Relaxed structures from a DFT study of an adlayer of PF3 on Ru(0001)

They can include metastable forms and reference structures, such as a clean host or a free molecule. Learned potentials proposed many of the starting structures, and made any amorphous part.

A slab (F21P7Ru64), relaxed in rev-vdW-DF2 with the first 32 atoms held:
92
Lattice="10.8425 0 0 -5.4212 9.3898 0 0 0 22.5" pbc="T T F"
Ru 0 1.565 6
Ru 2.711 1.565 6
Ru 5.421 1.565 6
Ru 8.132 1.565 6
Ru -1.355 3.912 6
Ru 1.355 3.912 6
Ru 4.066 3.912 6
Ru 6.777 3.912 6
Ru -2.711 6.26 6
Ru 0 6.26 6
Ru 2.711 6.26 6
Ru 5.421 6.26 6
Ru -4.066 8.607 6
Ru -1.355 8.607 6
Ru 1.355 8.607 6
Ru 4.066 8.607 6
Ru 1.355 0.783 8.138
Ru 4.066 0.783 8.138
Ru 6.777 0.783 8.138
Ru 9.487 0.783 8.138
Ru 0 3.13 8.138
Ru 2.711 3.13 8.138
Ru 5.421 3.13 8.138
Ru 8.132 3.13 8.138
Ru -1.355 5.477 8.138
Ru 1.355 5.477 8.138
Ru 4.066 5.477 8.138
Ru 6.777 5.477 8.138
Ru -2.711 7.825 8.138
Ru 0 7.825 8.138
Ru 2.711 7.825 8.138
Ru 5.421 7.825 8.138
Ru 4.067 8.593 10.249
Ru -0.003 1.569 10.274
Ru 2.702 1.552 10.253
Ru 5.435 1.565 10.258
Ru 8.14 1.557 10.262
Ru -1.354 3.915 10.285
Ru 1.364 3.916 10.268
Ru 4.07 3.891 10.257
Ru 6.782 3.916 10.271
Ru -2.703 6.248 10.285
Ru 2.711 6.248 10.252
Ru 0.008 6.253 10.28
Ru 5.433 6.256 10.253
Ru -4.042 8.608 10.269
Ru -1.348 8.589 10.269
Ru 1.354 8.614 10.264
Ru 1.374 0.782 12.289
Ru 6.761 0.794 12.305
Ru 9.473 0.786 12.284
Ru 2.719 3.113 12.301
Ru 5.418 3.119 12.3
Ru 6.762 5.444 12.312
Ru 1.368 5.453 12.309
Ru 0.012 7.843 12.304
Ru 5.396 7.804 12.265
Ru 4.069 5.441 12.423
Ru 2.7 7.827 12.403
Ru 4.081 0.791 12.471
Ru 0.024 3.105 12.462
Ru 8.104 3.122 12.486
Ru -1.31 5.495 12.486
Ru -2.75 7.827 12.489
P -3.671 7.581 14.485
P 2.786 8.505 14.506
P 0.418 2.482 14.55
P 3.806 5.086 14.593
P -0.692 5.895 14.601
F 5.576 7.912 14.582
F 9.241 0.324 14.722
P 4.23 0.78 14.693
F 0.87 0.933 14.666
P 7.701 3.241 14.665
F 0.484 6.974 14.732
F 3.864 3.609 15.129
F 6.285 3.791 15.081
F 6.991 6.131 15.067
F 2.412 5.438 15.237
F 1.562 9.151 15.233
F 5.338 1.604 15.425
F 1.559 3.046 15.448
F -0.901 8.826 15.441
F 0.01 4.867 15.567
F 3.082 1.216 15.665
F 7.723 2.041 15.669
F -0.615 2.361 15.732
F -2.361 4.194 15.653
F 4.676 5.687 15.753
F -1.541 6.522 15.773
F 3.267 7.735 15.793
F -3.39 8.28 15.864

A slab (F21P7Ru64), relaxed in rev-vdW-DF2 with the first 32 atoms held:
92
Lattice="10.8425 0 0 -5.4212 9.3898 0 0 0 22.5" pbc="T T F"
Ru 0 1.565 6
Ru 2.711 1.565 6
Ru 5.421 1.565 6
Ru 8.132 1.565 6
Ru -1.355 3.912 6
Ru 1.355 3.912 6
Ru 4.066 3.912 6
Ru 6.777 3.912 6
Ru -2.711 6.26 6
Ru 0 6.26 6
Ru 2.711 6.26 6
Ru 5.421 6.26 6
Ru -4.066 8.607 6
Ru -1.355 8.607 6
Ru 1.355 8.607 6
Ru 4.066 8.607 6
Ru 1.355 0.783 8.138
Ru 4.066 0.783 8.138
Ru 6.777 0.783 8.138
Ru 9.487 0.783 8.138
Ru 0 3.13 8.138
Ru 2.711 3.13 8.138
Ru 5.421 3.13 8.138
Ru 8.132 3.13 8.138
Ru -1.355 5.477 8.138
Ru 1.355 5.477 8.138
Ru 4.066 5.477 8.138
Ru 6.777 5.477 8.138
Ru -2.711 7.825 8.138
Ru 0 7.825 8.138
Ru 2.711 7.825 8.138
Ru 5.421 7.825 8.138
Ru 0.001 1.56 10.267
Ru 2.71 1.557 10.259
Ru 5.437 1.564 10.265
Ru 8.143 1.558 10.261
Ru -1.348 3.916 10.254
Ru 1.37 3.912 10.258
Ru 4.069 3.901 10.265
Ru 6.778 3.914 10.267
Ru -2.706 6.247 10.257
Ru 0.007 6.256 10.316
Ru 2.71 6.255 10.254
Ru 5.43 6.262 10.259
Ru -4.057 8.613 10.266
Ru -1.343 8.597 10.252
Ru 1.356 8.609 10.26
Ru 4.077 8.598 10.266
Ru 1.379 0.78 12.285
Ru 6.763 0.791 12.309
Ru 9.483 0.798 12.286
Ru 2.733 3.137 12.31
Ru 5.423 3.131 12.302
Ru 6.776 5.453 12.308
Ru 5.415 7.805 12.285
Ru 0.017 3.105 12.419
Ru -1.347 5.471 12.377
Ru 1.354 5.49 12.382
Ru -2.732 7.822 12.418
Ru -0.007 7.826 12.374
Ru 2.727 7.847 12.416
Ru 4.09 0.792 12.469
Ru 8.118 3.143 12.47
Ru 4.066 5.45 12.469
P 0.04 6.226 14.276
P 0.574 2.554 14.51
P -3.478 7.618 14.508
P 2.929 8.595 14.51
F 9.449 0.399 14.624
F 1.056 1.004 14.624
F 5.782 7.97 14.632
P 4.399 0.85 14.679
P 7.912 3.372 14.682
P 3.975 5.154 14.681
F 5.577 1.736 15.209
F 1.824 3.13 15.235
F 4.163 3.689 15.203
F 6.558 3.941 15.223
F 0.271 4.957 15.242
F -3.591 6.248 15.238
F -1.224 6.666 15.179
F 1.004 7.117 15.211
F 1.809 9.377 15.254
F -2.022 4.337 15.505
F 2.692 5.447 15.521
F -0.634 8.967 15.496
F 3.34 1.349 15.72
F 8.016 2.195 15.711
F 4.948 5.822 15.71
F -0.316 2.46 15.798
F 3.466 7.862 15.789
F -3.106 8.435 15.795

A slab (F21P7Ru64), relaxed in rev-vdW-DF2 with the first 32 atoms held:
92
Lattice="10.8425 0 0 -5.4212 9.3898 0 0 0 22.5" pbc="T T F"
Ru 0 1.565 6
Ru 2.711 1.565 6
Ru 5.421 1.565 6
Ru 8.132 1.565 6
Ru -1.355 3.912 6
Ru 1.355 3.912 6
Ru 4.066 3.912 6
Ru 6.777 3.912 6
Ru -2.711 6.26 6
Ru 0 6.26 6
Ru 2.711 6.26 6
Ru 5.421 6.26 6
Ru -4.066 8.607 6
Ru -1.355 8.607 6
Ru 1.355 8.607 6
Ru 4.066 8.607 6
Ru 1.355 0.783 8.138
Ru 4.066 0.783 8.138
Ru 6.777 0.783 8.138
Ru 9.487 0.783 8.138
Ru 0 3.13 8.138
Ru 2.711 3.13 8.138
Ru 5.421 3.13 8.138
Ru 8.132 3.13 8.138
Ru -1.355 5.477 8.138
Ru 1.355 5.477 8.138
Ru 4.066 5.477 8.138
Ru 6.777 5.477 8.138
Ru -2.711 7.825 8.138
Ru 0 7.825 8.138
Ru 2.711 7.825 8.138
Ru 5.421 7.825 8.138
Ru 0.014 1.565 10.243
Ru 2.711 1.561 10.261
Ru 5.448 1.554 10.275
Ru 8.141 1.565 10.266
Ru -1.354 3.914 10.259
Ru 1.381 3.917 10.257
Ru 4.075 3.902 10.258
Ru 6.77 3.909 10.265
Ru -2.694 6.259 10.272
Ru -0.005 6.256 10.284
Ru 2.712 6.252 10.261
Ru 5.433 6.262 10.25
Ru -4.047 8.614 10.268
Ru -1.339 8.601 10.281
Ru 1.344 8.607 10.287
Ru 4.063 8.596 10.26
Ru 1.372 0.803 12.29
Ru 9.54 0.801 12.274
Ru 2.733 3.134 12.306
Ru 5.421 3.146 12.305
Ru -1.368 5.487 12.314
Ru 1.379 5.467 12.3
Ru 6.764 5.487 12.294
Ru 2.733 7.786 12.284
Ru 5.404 7.826 12.28
Ru 4.078 0.812 12.434
Ru 0.027 3.141 12.409
Ru 8.119 3.171 12.441
Ru 6.836 0.758 12.476
Ru 4.07 5.467 12.489
Ru -2.755 7.831 12.481
Ru 0.004 7.758 12.524
P 7.821 0.324 14.426
P 7.825 3.803 14.54
P 4.365 1.236 14.585
P 0.467 2.864 14.56
P -3.573 7.948 14.553
F 5.703 8.373 14.616
P 3.902 5.473 14.723
P -0.048 7.119 14.665
F 2.963 8.217 14.659
F 9.269 0.945 14.759
F 6.47 4.527 14.923
F 0.204 5.571 14.902
F 0.859 1.395 14.989
F 5.498 2.266 14.994
F -2.087 4.906 15.148
F 1.673 3.594 15.237
F 2.528 5.869 15.355
F 3.272 1.849 15.516
F -3.718 6.755 15.547
F 4.807 0.153 15.642
F 4.108 4.191 15.597
F -1.322 7.177 15.592
F 4.729 6.419 15.662
F -3.125 8.96 15.668
F 7.83 2.892 15.824
F -0.502 3.092 15.782
F 0.903 7.588 15.825
F 7.298 0.489 15.894

A slab (F24P8Ru64), relaxed in rev-vdW-DF2 with the first 32 atoms held:
96
Lattice="10.8425 0 0 -5.4212 9.3898 0 0 0 22.5" pbc="T T F"
Ru 0 1.565 6
Ru 2.711 1.565 6
Ru 5.421 1.565 6
Ru 8.132 1.565 6
Ru -1.355 3.912 6
Ru 1.355 3.912 6
Ru 4.066 3.912 6
Ru 6.777 3.912 6
Ru -2.711 6.26 6
Ru 0 6.26 6
Ru 2.711 6.26 6
Ru 5.421 6.26 6
Ru -4.066 8.607 6
Ru -1.355 8.607 6
Ru 1.355 8.607 6
Ru 4.066 8.607 6
Ru 1.355 0.783 8.138
Ru 4.066 0.783 8.138
Ru 6.777 0.783 8.138
Ru 9.487 0.783 8.138
Ru 0 3.13 8.138
Ru 2.711 3.13 8.138
Ru 5.421 3.13 8.138
Ru 8.132 3.13 8.138
Ru -1.355 5.477 8.138
Ru 1.355 5.477 8.138
Ru 4.066 5.477 8.138
Ru 6.777 5.477 8.138
Ru -2.711 7.825 8.138
Ru 0 7.825 8.138
Ru 2.711 7.825 8.138
Ru 5.421 7.825 8.138
Ru 2.707 6.241 10.25
Ru -2.713 6.277 10.238
Ru 0.004 1.559 10.273
Ru 2.723 1.556 10.284
Ru 5.422 1.575 10.305
Ru 8.125 1.559 10.282
Ru -1.337 3.899 10.264
Ru 1.372 3.898 10.268
Ru 4.069 3.872 10.266
Ru 6.773 3.894 10.285
Ru -0.001 6.254 10.254
Ru 5.43 6.271 10.252
Ru -4.069 8.623 10.253
Ru -1.344 8.62 10.267
Ru 1.359 8.614 10.264
Ru 4.062 8.605 10.262
Ru 1.341 0.793 12.315
Ru 4.058 0.8 12.333
Ru 0.007 3.096 12.3
Ru 8.169 3.13 12.299
Ru -1.383 5.497 12.253
Ru 4.072 5.456 12.303
Ru 6.801 5.519 12.26
Ru -0.009 7.818 12.278
Ru 2.679 7.817 12.294
Ru 1.316 5.461 12.404
Ru 5.391 7.834 12.38
Ru -2.699 7.873 12.442
Ru 6.746 0.744 12.482
Ru 9.474 0.788 12.465
Ru 2.721 3.088 12.522
Ru 5.512 3.188 12.473
P 4.384 6.718 14.11
F 6.932 5.496 14.332
P 0.42 5.182 14.424
P 6.346 0.075 14.594
F 8.225 3.664 14.611
F -1.12 5.653 14.578
F 0.476 7.891 14.591
P 9.92 0.797 14.659
P 6.602 3.671 14.744
F 2.947 7.257 14.68
P -2.779 8.203 14.666
P 3.01 3.214 14.753
F 0.61 1.101 14.895
F 0.08 3.71 14.928
F 2.859 0.313 15.107
F 4.309 2.635 15.424
F 3.125 4.639 15.434
F 6.753 2.247 15.52
F -4.06 7.949 15.523
F 5.188 0.428 15.579
F 4.899 6.387 15.557
F 9.368 1.823 15.708
F -1.798 7.599 15.742
F 4.459 8.974 15.661
F 2.002 9.284 15.722
F 0.86 5.726 15.832
F 2.074 2.649 15.885
F 6.287 4.323 16.152
P -2.011 5.087 18.03
F -3.112 6.219 18.229
F -0.869 5.74 18.925
F 8.275 4.055 19.105
